Relaxed surfaces of Na2InPd2 (Immm)

Miller indices refer to the conventional cell with roughly a = 8.0 Å, b = 6.0 Å, c = 4.4 Å. A slab's termination, or an adsorbate's site, needn't be the most stable one. Unless it was free, the lattice is the bulk crystal's, which may come from another functional.

A (100) slab (2 In, 4 Na and 4 Pd atoms), relaxed in RPBE:
10
Lattice="4.4182 0 0 0 5.836 0 0 0 23.1256" pbc="T T F"
Na 0 2.918 7.595
In 0 0 9.242
Pd 2.209 1.547 9.257
Pd 2.209 4.289 9.257
Na 0 2.918 11.122
Na 2.209 0 12.003
Pd 0 1.371 13.869
In 2.209 2.918 13.884
Pd 0 4.465 13.869
Na 2.209 0 15.53

A (100) slab with O added as an adsorbate (4 In, 8 Na, 1 O and 8 Pd atoms), relaxed in RPBE with the first 12 atoms held:
21
Lattice="4.4182 5.836 0 -4.4182 5.836 0 0 0 23.1256" pbc="T T F"
Na 0 2.918 6.345
Na 0 8.754 6.345
In 0 0 7.992
Pd -2.209 4.289 8.007
Pd 2.209 4.289 8.007
In 0 5.836 7.992
Pd -2.209 7.383 8.007
Pd 2.209 7.383 8.007
Na 0 2.918 9.872
Na 0 8.754 9.872
Na -2.209 5.836 10.753
Na 2.209 5.836 10.753
In -2.209 2.918 12.427
In 2.209 2.918 12.427
Pd 0 1.375 12.555
Pd 0 10.297 12.555
Pd 0 4.323 12.927
Pd 0 7.349 12.927
O 0 5.836 14.345
Na -2.286 5.836 14.429
Na 2.286 5.836 14.429

A (100) slab with CO added as an adsorbate (1 C, 4 In, 8 Na, 1 O and 8 Pd atoms), relaxed in RPBE with the first 12 atoms held:
22
Lattice="4.4182 5.836 0 -4.4182 5.836 0 0 0 23.1256" pbc="T T F"
Na 0 2.918 6.345
Na 0 8.754 6.345
In 0 0 7.992
Pd -2.209 4.289 8.007
Pd 2.209 4.289 8.007
In 0 5.836 7.992
Pd -2.209 7.383 8.007
Pd 2.209 7.383 8.007
Na 0 2.918 9.872
Na 0 8.754 9.872
Na -2.209 5.836 10.753
Na 2.209 5.836 10.753
Pd -0.009 4.426 12.508
Pd -0.009 7.248 12.504
In 2.208 2.932 12.586
In 2.204 8.747 12.585
Pd 0 10.282 12.947
Pd 0 1.405 12.955
Na -1.844 5.839 14.374
C 4.331 5.84 14.369
Na 1.736 5.84 14.454
O 4.18 5.836 15.571

A (100) slab with CO added as an adsorbate (1 C, 4 In, 8 Na, 1 O and 8 Pd atoms), relaxed in RPBE with the first 12 atoms held:
22
Lattice="4.4182 5.836 0 -4.4182 5.836 0 0 0 23.1256" pbc="T T F"
Na 0 2.918 6.345
Na 0 8.754 6.345
In 0 0 7.992
Pd -2.209 4.289 8.007
Pd 2.209 4.289 8.007
In 0 5.836 7.992
Pd -2.209 7.383 8.007
Pd 2.209 7.383 8.007
Na 0 2.918 9.872
Na 0 8.754 9.872
Na -2.209 5.836 10.753
Na 2.209 5.836 10.753
Pd 0 4.402 12.545
Pd 0 7.162 12.506
In -2.146 8.757 12.627
In 2.146 8.757 12.627
Pd 0 10.391 12.643
Pd 0 1.628 13.535
Na -2.012 5.77 14.346
Na 2.012 5.77 14.346
C 0 1.294 15.404
O 0 1.338 16.579

A (100) slab (4 In, 8 Na and 8 Pd atoms), relaxed in RPBE with the first 12 atoms held:
20
Lattice="4.4182 5.836 0 -4.4182 5.836 0 0 0 23.1256" pbc="T T F"
Na 0 2.918 6.345
Na 0 8.754 6.345
In 0 0 7.992
Pd -2.209 4.289 8.007
Pd 2.209 4.289 8.007
In 0 5.836 7.992
Pd -2.209 7.383 8.007
Pd 2.209 7.383 8.007
Na 0 2.918 9.872
Na 0 8.754 9.872
Na -2.209 5.836 10.753
Na 2.209 5.836 10.753
Pd -0.005 1.375 12.634
Pd -0.005 4.465 12.617
Pd -0.005 7.209 12.623
Pd -0.005 10.3 12.627
In 2.205 2.918 12.657
In 2.204 8.755 12.657
Na -2.21 5.835 14.297
Na 2.19 5.835 14.3
